Relaxed structures from a DFT study of the (310) twin boundary in MnP-type NiSi

They can include metastable forms and reference structures, such as a clean host or a free molecule. Learned potentials proposed many of the starting structures, and made any amorphous part.

One form of the boundary (64 Ni and 64 Si atoms), relaxed in r2SCAN:
128
Lattice="5.5689 0 0 0 11.2607 0 0 0 24.4817" pbc="T T T"
Ni 0.743 6.822 0.31
Si 2.257 10.562 0.291
Ni 3.516 1.231 0.359
Si 5.018 8.73 0.445
Si 4.115 3.473 0.969
Si 1.303 1.631 1.096
Ni 2.82 5.388 1.101
Ni 0.027 10.975 1.062
Ni 0.725 3.865 1.739
Si 5.024 5.784 1.9
Si 2.216 7.586 1.893
Ni 3.52 9.532 1.955
Ni 2.828 2.437 2.539
Si 1.325 9.915 2.603
Si 4.114 0.478 2.654
Ni 0.045 8.012 2.659
Si 2.227 4.648 3.243
Ni 0.796 0.873 3.27
Si 5.051 2.757 3.363
Ni 3.551 6.513 3.434
Ni 0.082 4.925 4.041
Si 3.975 8.821 4.112
Ni 2.72 10.712 4.206
Si 1.368 6.878 4.258
Ni 3.51 3.632 4.741
Si 2.354 1.719 4.755
Ni 4.637 1.04 5.043
Si 0.497 10.432 5.028
Si 4.433 5.814 5.645
Ni 0.009 8.211 5.632
Si 1.484 4.142 5.675
Ni 3.075 7.509 5.715
Si 3.261 0.104 6.52
Si 0.61 1.86 6.543
Ni 4.979 3.764 6.586
Ni 1.97 9.535 6.56
Ni 2.795 5.206 7.201
Si 1.398 7.192 7.16
Si 4.173 9.076 7.235
Ni 5.488 10.986 7.247
Ni 4.81 6.795 7.828
Si 3.361 3.049 8.017
Si 0.617 4.916 8.051
Ni 2.045 1.162 8.151
Si 1.445 10.176 8.734
Ni 5.548 2.652 8.796
Ni 2.716 8.239 8.762
Si 4.234 0.753 8.87
Si 3.366 6.021 9.414
Si 0.513 7.818 9.51
Ni 4.814 9.751 9.46
Ni 2.067 4.135 9.595
Ni 5.542 5.609 10.231
Si 1.473 1.903 10.318
Si 4.242 3.706 10.377
Ni 2.718 11.215 10.357
Ni 2.045 7.04 11.023
Si 3.298 8.976 10.962
Ni 4.835 1.493 11.064
Si 0.511 10.801 11.114
Ni 5.512 8.565 11.717
Si 1.438 4.838 11.774
Si 4.233 6.643 11.81
Ni 2.749 2.948 11.926
Si 3.312 0.699 12.532
Ni 4.826 4.439 12.551
Ni 2.053 10.03 12.6
Si 0.551 2.531 12.686
Si 1.454 7.787 13.21
Ni 5.542 0.285 13.303
Ni 2.748 5.873 13.342
Si 4.266 9.63 13.337
Ni 4.843 7.396 13.98
Si 3.353 3.675 14.134
Si 0.545 5.477 14.141
Ni 2.049 1.729 14.196
Si 4.244 1.345 14.844
Ni 2.741 8.824 14.78
Ni 5.524 3.249 14.9
Si 1.455 10.783 14.895
Si 3.342 6.613 15.484
Ni 4.773 10.388 15.511
Si 0.518 8.504 15.604
Ni 2.018 4.748 15.674
Ni 5.487 6.335 16.282
Ni 2.849 0.549 16.447
Si 1.594 2.439 16.353
Si 4.201 4.383 16.499
Ni 2.059 7.629 16.982
Si 3.215 9.542 16.996
Si 5.072 0.829 17.269
Ni 0.932 10.221 17.283
Ni 5.56 3.05 17.873
Si 1.136 5.447 17.886
Si 4.085 7.118 17.916
Ni 2.494 3.752 17.955
Ni 3.599 1.725 18.8
Ni 0.59 7.496 18.827
Si 4.959 9.401 18.784
Si 2.308 11.157 18.761
Si 4.171 4.069 19.401
Ni 2.774 6.055 19.442
Ni 0.081 0.275 19.488
Si 1.396 2.185 19.476
Ni 0.758 4.466 20.068
Si 4.952 6.345 20.292
Si 2.208 8.212 20.258
Ni 3.524 10.099 20.392
Si 4.124 1.085 20.975
Ni 2.853 3.022 21.003
Ni 0.021 8.609 21.036
Si 1.335 10.507 21.111
Ni 0.755 1.51 21.7
Si 2.202 5.24 21.655
Si 5.056 3.442 21.751
Ni 3.502 7.126 21.836
Ni 0.027 5.652 22.472
Ni 2.851 0.045 22.597
Si 1.327 7.554 22.618
Si 4.096 9.358 22.559
Si 2.271 2.285 23.203
Ni 3.524 4.22 23.264
Ni 0.734 9.767 23.305
Si 5.058 0.46 23.355
Ni 0.057 2.696 23.958
Si 4.131 6.423 24.015
Si 1.336 4.618 24.051
Ni 2.82 8.313 24.167

One form of the boundary (64 Ni and 64 Si atoms), relaxed in r2SCAN:
128
Lattice="5.5689 0 0 0 11.2607 0 0 0 24.6275" pbc="T T T"
Ni 0.719 6.781 0.351
Si 4.996 8.719 0.445
Si 2.198 10.534 0.433
Ni 3.498 1.186 0.506
Si 4.164 3.435 1.14
Si 1.281 1.577 1.16
Ni 2.84 5.347 1.196
Ni 5.564 10.933 1.234
Ni 0.782 3.883 1.768
Si 2.205 7.521 1.928
Si 5.037 5.696 2.013
Ni 3.504 9.446 2.026
Ni 2.746 2.433 2.618
Ni 0.017 7.908 2.558
Si 1.295 9.797 2.735
Si 3.904 0.354 2.805
Ni 5.391 1.971 2.931
Si 2.236 4.565 3.371
Ni 3.52 6.462 3.492
Ni 0.076 4.868 4.218
Si 4.241 8.735 4.179
Si 1.517 1.251 4.307
Si 1.268 6.881 4.285
Si 4.113 3.105 4.413
Ni 2.708 10.499 4.374
Ni 4.833 0.831 5.1
Si 0.549 10.195 5.221
Ni 2.962 7.601 5.661
Si 4.45 5.984 5.787
Si 1.489 4.167 5.857
Ni 2.767 2.277 6.034
Ni 0.038 8.063 5.974
Si 3.317 0.066 6.579
Ni 4.85 3.815 6.566
Si 0.58 1.89 6.664
Ni 2.002 9.514 6.824
Ni 2.789 5.302 7.358
Si 1.503 7.207 7.432
Ni 5.514 10.977 7.396
Si 4.189 9.065 7.452
Si 3.357 3.088 8.147
Ni 4.855 6.817 8.086
Ni 2.065 1.151 8.241
Si 0.586 4.904 8.159
Ni 5.545 2.684 8.867
Si 1.452 10.224 8.94
Si 4.252 0.759 8.999
Ni 2.746 8.294 9.023
Si 3.334 6.047 9.591
Ni 2.057 4.134 9.712
Si 0.533 7.863 9.724
Ni 4.834 9.8 9.672
Si 1.467 1.92 10.407
Ni 5.535 5.623 10.378
Ni 2.751 0.008 10.528
Si 4.251 3.711 10.499
Ni 4.842 1.496 11.194
Ni 2.049 7.091 11.234
Si 3.317 9.028 11.182
Si 0.55 10.844 11.315
Si 1.467 4.871 11.907
Ni 5.531 8.597 11.883
Ni 2.76 2.946 12.038
Si 4.236 6.667 11.966
Si 3.371 0.726 12.746
Ni 4.85 4.48 12.664
Si 0.573 2.542 12.759
Ni 2.071 10.074 12.82
Ni 0.005 0.328 13.548
Ni 2.729 5.914 13.51
Si 1.404 7.826 13.454
Si 4.288 9.684 13.473
Ni 4.786 7.377 14.082
Si 3.364 3.74 14.242
Ni 2.065 1.815 14.34
Si 0.532 5.565 14.327
Ni 5.552 3.353 14.871
Ni 2.823 8.828 14.932
Si 4.274 1.463 15.048
Si 1.665 10.907 15.118
Ni 0.178 9.29 15.245
Si 3.333 6.696 15.685
Ni 2.049 4.799 15.806
Si 1.328 2.526 16.493
Ni 5.493 6.392 16.532
Si 4.301 4.38 16.599
Si 4.052 10.01 16.621
Ni 2.861 0.762 16.688
Si 1.456 8.156 16.727
Ni 0.736 10.429 17.414
Si 5.02 1.066 17.535
Ni 2.607 3.659 17.975
Si 1.119 5.277 18.101
Si 4.08 7.094 18.171
Ni 5.53 3.197 18.288
Ni 2.801 8.983 18.348
Ni 0.719 7.445 18.88
Si 2.252 11.195 18.893
Si 4.989 9.37 18.978
Ni 3.567 1.747 19.138
Ni 0.055 0.284 19.709
Si 4.066 4.054 19.746
Ni 2.779 5.958 19.672
Si 1.38 2.195 19.765
Ni 0.714 4.444 20.399
Si 4.983 6.357 20.473
Si 2.212 8.172 20.461
Ni 3.504 10.11 20.555
Ni 0.024 8.577 21.181
Si 4.117 1.036 21.254
Ni 2.823 2.966 21.336
Si 1.317 10.502 21.313
Si 2.235 5.213 21.905
Ni 0.735 1.46 21.986
Si 5.036 3.398 22.037
Ni 3.512 7.127 22.026
Ni 0.034 5.638 22.692
Si 4.102 9.341 22.721
Si 1.318 7.55 22.813
Ni 2.818 11.253 22.842
Si 2.252 2.233 23.496
Ni 3.519 4.17 23.548
Ni 0.727 9.764 23.507
Si 5.019 0.417 23.629
Ni 0.038 2.664 24.197
Si 4.102 6.389 24.221
Si 1.333 4.594 24.28
Ni 2.809 8.314 24.352

One form of the boundary (64 Ni and 64 Si atoms), relaxed in r2SCAN:
128
Lattice="5.5689 0 0 0 11.2607 0 0 0 24.5122" pbc="T T T"
Si 3.318 8.043 0.049
Ni 4.818 4.298 0.111
Ni 2.041 9.962 0.148
Si 0.513 6.242 0.167
Ni 5.518 8.443 0.829
Si 1.437 0.9 0.897
Si 4.223 10.344 0.939
Ni 2.719 2.831 0.982
Si 3.3 5.079 1.572
Ni 4.813 1.287 1.659
Si 0.508 3.235 1.715
Ni 2.05 6.996 1.69
Si 1.434 9.219 2.346
Ni 5.54 5.507 2.362
Si 4.251 7.396 2.451
Ni 2.735 11.109 2.474
Si 3.238 2.044 3.136
Ni 4.845 9.607 3.127
Ni 2.009 4.055 3.218
Si 0.523 0.262 3.3
Ni 5.423 2.508 3.847
Si 4.249 4.434 3.858
Ni 2.761 8.221 3.909
Si 1.492 6.231 3.984
Ni 4.788 6.603 4.628
Si 3.37 10.5 4.599
Ni 1.877 1.202 4.825
Si 0.566 8.496 4.782
Si 1.245 3.367 5.425
Ni 2.867 4.994 5.539
Ni 0.008 10.598 5.462
Si 3.712 2.538 5.612
Si 3.23 7.372 6.117
Ni 2.175 9.367 6.124
Si 5.123 4.849 6.357
Ni 1.008 6.687 6.384
Ni 3.513 0.484 6.492
Ni 0.007 2.109 6.962
Si 1.32 0.245 7.065
Si 4.215 9.688 7.078
Ni 3.612 3.725 7.752
Si 2.318 5.597 7.842
Si 5.008 7.407 7.907
Ni 0.67 9.313 7.949
Si 4.072 1.41 8.511
Si 1.34 3.25 8.478
Ni 0.089 5.25 8.568
Ni 2.796 10.678 8.647
Ni 0.73 1.041 9.262
Si 2.243 8.536 9.384
Ni 3.547 6.646 9.47
Si 5.009 10.394 9.471
Si 4.137 4.398 10.005
Ni 2.824 2.511 10.075
Ni 0.047 8.142 10.143
Si 1.359 6.24 10.185
Si 2.227 0.28 10.787
Ni 0.751 3.975 10.766
Si 5.014 2.078 10.874
Ni 3.516 9.635 10.975
Si 4.11 7.373 11.635
Ni 0.044 11.135 11.622
Ni 2.862 5.417 11.657
Si 1.326 9.209 11.738
Si 2.251 3.217 12.305
Ni 3.527 1.298 12.404
Si 5.056 5.019 12.424
Ni 0.751 6.963 12.367
Ni 0.051 2.817 13.086
Si 1.346 0.917 13.195
Ni 2.85 8.43 13.238
Si 4.132 10.361 13.153
Si 2.269 6.182 13.829
Ni 3.519 4.265 13.946
Ni 0.756 9.973 13.915
Si 5.061 8.026 13.971
Si 4.135 2.041 14.602
Ni 0.029 5.754 14.618
Ni 2.834 0.152 14.73
Si 1.318 3.865 14.707
Ni 0.724 1.653 15.383
Si 2.331 9.216 15.392
Ni 3.56 7.205 15.474
Si 5.046 10.999 15.556
Si 1.32 6.827 16.114
Ni 0.146 8.753 16.103
Ni 2.808 3.04 16.165
Si 4.077 5.03 16.241
Si 2.199 0.76 16.855
Ni 0.78 4.657 16.884
Si 5.003 2.764 17.038
Ni 3.692 10.059 17.081
Ni 5.561 0.663 17.718
Si 4.324 7.893 17.681
Ni 2.702 6.267 17.795
Si 1.857 8.722 17.869
Ni 3.394 1.894 18.38
Si 2.339 3.888 18.373
Ni 4.561 4.574 18.64
Si 0.446 6.412 18.613
Ni 2.056 10.777 18.748
Ni 5.561 9.152 19.218
Si 1.354 1.573 19.334
Si 4.249 11.016 19.321
Ni 1.957 7.536 20.008
Si 3.251 5.663 20.098
Ni 4.899 1.948 20.205
Si 0.56 3.854 20.163
Si 4.229 8.011 20.734
Ni 5.48 6.01 20.824
Si 1.497 9.851 20.767
Ni 2.773 0.583 20.903
Ni 4.839 10.22 21.518
Si 3.326 2.724 21.64
Si 0.56 0.866 21.727
Ni 2.022 4.614 21.726
Si 1.432 6.863 22.262
Ni 2.745 8.749 22.331
Ni 5.522 3.119 22.399
Si 4.21 5.021 22.441
Ni 4.818 7.285 23.022
Si 3.342 10.981 23.044
Si 0.555 9.183 23.13
Ni 2.053 1.625 23.231
Ni 5.525 0.126 23.878
Si 1.459 3.888 23.891
Ni 2.706 5.843 23.913
Si 4.243 2.052 23.994

The cleaved cell (64 Ni and 64 Si atoms), relaxed in r2SCAN:
128
Lattice="5.5689 0 0 0 11.2607 0 0 0 37.4817" pbc="T T F"
Si 4.23 5.835 6.715
Si 0.985 5.96 7.149
Si 3.621 0.409 7.406
Ni 2.782 7.401 7.395
Ni 4.94 3.844 7.59
Si 0.211 1.732 7.686
Ni 2.19 9.973 7.728
Si 0.851 8.248 8.082
Si 4.146 9.061 8.242
Ni 2.788 5.064 8.342
Ni 5.544 10.845 8.411
Si 3.343 2.931 8.866
Ni 2.05 1.051 9.009
Ni 4.84 6.788 8.959
Si 0.596 4.801 9.17
Ni 5.558 2.619 9.846
Si 4.25 0.694 9.896
Ni 2.726 8.232 9.862
Si 1.504 10.176 9.906
Si 3.316 5.978 10.416
Ni 2.091 4.024 10.637
Si 0.526 7.789 10.59
Ni 4.84 9.741 10.618
Si 1.488 1.826 11.298
Ni 5.528 5.568 11.261
Si 4.235 3.644 11.376
Ni 2.768 11.218 11.464
Si 3.293 8.932 12.028
Ni 4.858 1.438 12.107
Ni 2.051 6.982 12.073
Si 0.564 10.774 12.207
Si 1.445 4.774 12.798
Ni 5.516 8.514 12.785
Ni 2.757 2.876 12.929
Si 4.233 6.593 12.856
Si 3.345 0.654 13.617
Ni 4.829 4.379 13.56
Si 0.566 2.48 13.728
Ni 2.071 9.979 13.697
Si 1.465 7.728 14.263
Ni 5.562 0.242 14.371
Ni 2.755 5.81 14.376
Si 4.276 9.579 14.409
Ni 4.852 7.332 15.029
Si 3.373 3.615 15.154
Si 0.55 5.401 15.173
Ni 2.059 1.683 15.254
Ni 2.753 8.757 15.847
Si 4.251 1.29 15.912
Ni 5.537 3.179 15.974
Si 1.467 10.722 15.962
Si 3.346 6.54 16.526
Ni 4.785 10.321 16.574
Ni 2.025 4.669 16.713
Si 0.53 8.436 16.66
Ni 5.495 6.262 17.322
Si 1.623 2.368 17.416
Ni 2.863 0.478 17.507
Si 4.198 4.321 17.537
Ni 2.071 7.558 18.032
Si 3.227 9.472 18.064
Si 5.083 0.76 18.33
Ni 0.945 10.156 18.34
Ni 5.568 2.994 18.898
Si 1.154 5.393 18.93
Ni 2.506 3.693 19.008
Si 4.1 7.044 18.966
Si 4.97 9.332 19.836
Si 2.316 11.094 19.82
Ni 3.608 1.662 19.851
Ni 0.604 7.431 19.882
Ni 0.091 0.206 20.548
Si 1.399 2.125 20.519
Si 4.186 4.005 20.451
Ni 2.788 5.987 20.493
Ni 0.773 4.407 21.111
Si 4.964 6.285 21.35
Si 2.219 8.15 21.313
Ni 3.536 10.039 21.444
Si 4.133 1.027 22.027
Ni 2.859 2.966 22.053
Ni 0.03 8.554 22.089
Si 1.347 10.45 22.181
Ni 0.764 1.464 22.746
Si 2.207 5.189 22.714
Si 5.059 3.398 22.796
Ni 3.515 7.071 22.894
Ni 0.036 5.603 23.535
Si 4.117 9.312 23.613
Si 1.34 7.506 23.67
Ni 2.863 11.255 23.662
Si 2.288 2.239 24.248
Ni 3.537 4.177 24.32
Si 5.077 0.414 24.406
Ni 0.746 9.719 24.371
Ni 0.074 2.669 24.986
Si 1.357 4.585 25.121
Si 4.122 6.374 25.077
Ni 2.83 8.285 25.214
Ni 0.741 6.802 25.842
Ni 3.542 1.182 25.899
Si 2.242 10.524 25.864
Si 5.013 8.705 26
Si 4.163 3.417 26.547
Si 1.364 1.624 26.584
Ni 0.045 10.952 26.602
Ni 2.845 5.311 26.65
Ni 0.786 3.82 27.276
Si 5.019 5.73 27.43
Si 2.215 7.564 27.406
Ni 3.497 9.5 27.471
Ni 2.861 2.43 28.101
Ni 0.021 7.9 28.149
Si 4.112 0.444 28.168
Si 1.223 9.891 28.265
Ni 0.806 1.067 28.703
Si 2.166 4.695 28.917
Ni 3.51 6.568 28.911
Si 5.102 3.019 29.008
Ni 0.025 5.191 29.523
Si 3.942 8.704 29.691
Ni 2.704 10.657 29.695
Si 1.482 6.974 29.839
Ni 4.46 1.265 30.245
Ni 3.458 3.641 30.314
Ni 0.591 9.022 30.291
Si 2.256 1.692 30.388
Si 0.615 11.176 30.767

The cleaved cell (64 Ni and 64 Si atoms), relaxed in r2SCAN:
128
Lattice="5.5689 0 0 0 11.2607 0 0 0 37.4817" pbc="T T F"
Si 4.437 5.707 6.635
Ni 3.274 7.501 7.061
Si 3.537 0.124 7.26
Si 0.262 1.766 7.423
Ni 4.817 3.716 7.369
Ni 2.127 9.649 7.571
Si 1.338 7.287 7.962
Si 4.389 9.081 8.099
Ni 2.766 5.255 8.161
Ni 5.556 10.968 8.21
Si 3.199 2.985 8.644
Si 0.568 4.887 8.693
Ni 2.035 1.038 8.776
Ni 4.861 6.847 8.818
Ni 5.509 2.636 9.603
Si 4.2 0.753 9.677
Ni 2.776 8.222 9.655
Si 1.478 10.13 9.658
Ni 2.005 4.079 10.348
Si 3.313 5.983 10.251
Si 0.563 7.818 10.397
Ni 4.838 9.733 10.382
Ni 5.497 5.537 11.009
Si 1.457 1.861 11.052
Si 4.173 3.655 11.114
Ni 2.739 11.221 11.218
Si 3.297 8.954 11.826
Ni 4.83 1.461 11.883
Ni 2.047 7.002 11.886
Si 0.542 10.793 11.967
Si 1.422 4.783 12.54
Si 4.251 6.6 12.633
Ni 5.51 8.54 12.596
Ni 2.734 2.888 12.701
Ni 4.808 4.384 13.32
Si 3.325 0.667 13.38
Si 0.551 2.493 13.485
Ni 2.052 10.005 13.474
Ni 5.54 0.257 14.143
Ni 2.734 5.818 14.142
Si 1.455 7.745 14.059
Si 4.256 9.597 14.195
Ni 4.839 7.346 14.814
Si 3.352 3.629 14.919
Si 0.53 5.411 14.935
Ni 2.038 1.694 15.018
Ni 2.736 8.777 15.635
Si 4.229 1.306 15.684
Ni 5.517 3.196 15.708
Si 1.446 10.741 15.742
Si 3.325 6.551 16.298
Si 0.511 8.451 16.444
Ni 4.767 10.342 16.354
Ni 2.006 4.68 16.478
Ni 5.478 6.27 17.092
Si 1.57 2.381 17.177
Ni 2.844 0.501 17.285
Si 4.185 4.323 17.3
Ni 2.055 7.57 17.812
Si 3.213 9.488 17.846
Si 5.067 0.776 18.111
Ni 0.929 10.17 18.118
Ni 5.547 3.006 18.702
Si 1.137 5.392 18.697
Si 4.084 7.049 18.739
Ni 2.491 3.689 18.767
Ni 3.592 1.669 19.636
Si 4.958 9.339 19.618
Si 2.299 11.102 19.603
Ni 0.585 7.431 19.661
Si 4.156 4.015 20.233
Ni 0.074 0.216 20.326
Si 1.387 2.133 20.302
Ni 2.765 5.996 20.267
Ni 0.75 4.415 20.887
Si 4.937 6.291 21.121
Si 2.197 8.159 21.089
Ni 3.518 10.041 21.225
Si 4.116 1.033 21.807
Ni 2.84 2.975 21.838
Ni 0.014 8.555 21.873
Si 1.326 10.456 21.959
Ni 0.748 1.475 22.53
Si 2.188 5.202 22.485
Si 5.041 3.405 22.579
Ni 3.496 7.086 22.671
Ni 0.011 5.617 23.303
Si 4.099 9.315 23.399
Ni 2.846 11.258 23.438
Si 1.321 7.509 23.463
Si 2.276 2.241 24.03
Ni 3.518 4.186 24.104
Si 5.057 0.42 24.176
Ni 0.727 9.721 24.153
Ni 0.06 2.667 24.767
Si 1.335 4.598 24.864
Si 4.118 6.39 24.853
Ni 2.813 8.284 25.005
Si 2.233 10.531 25.629
Ni 3.53 1.187 25.68
Ni 0.718 6.807 25.661
Si 5.006 8.71 25.798
Si 4.131 3.427 26.317
Si 1.358 1.626 26.373
Ni 2.811 5.347 26.409
Ni 0.034 10.97 26.368
Ni 0.743 3.822 26.991
Si 4.976 5.734 27.248
Si 2.225 7.556 27.211
Ni 3.485 9.517 27.248
Ni 2.863 2.424 27.895
Si 4.126 0.445 27.95
Ni 0.002 7.897 27.997
Si 1.225 9.916 28.002
Ni 0.805 1.091 28.504
Si 2.155 4.621 28.536
Si 5.11 3.104 28.801
Ni 3.474 6.527 28.783
Ni 0.071 5.272 29.383
Si 3.88 8.718 29.471
Ni 2.669 10.686 29.471
Si 1.483 7.218 29.697
Ni 4.453 1.341 29.988
Ni 0.504 9.225 30.04
Ni 3.398 3.706 30.124
Si 2.279 1.731 30.188
Si 0.648 0.096 30.677
Si 1.926 5.201 30.847
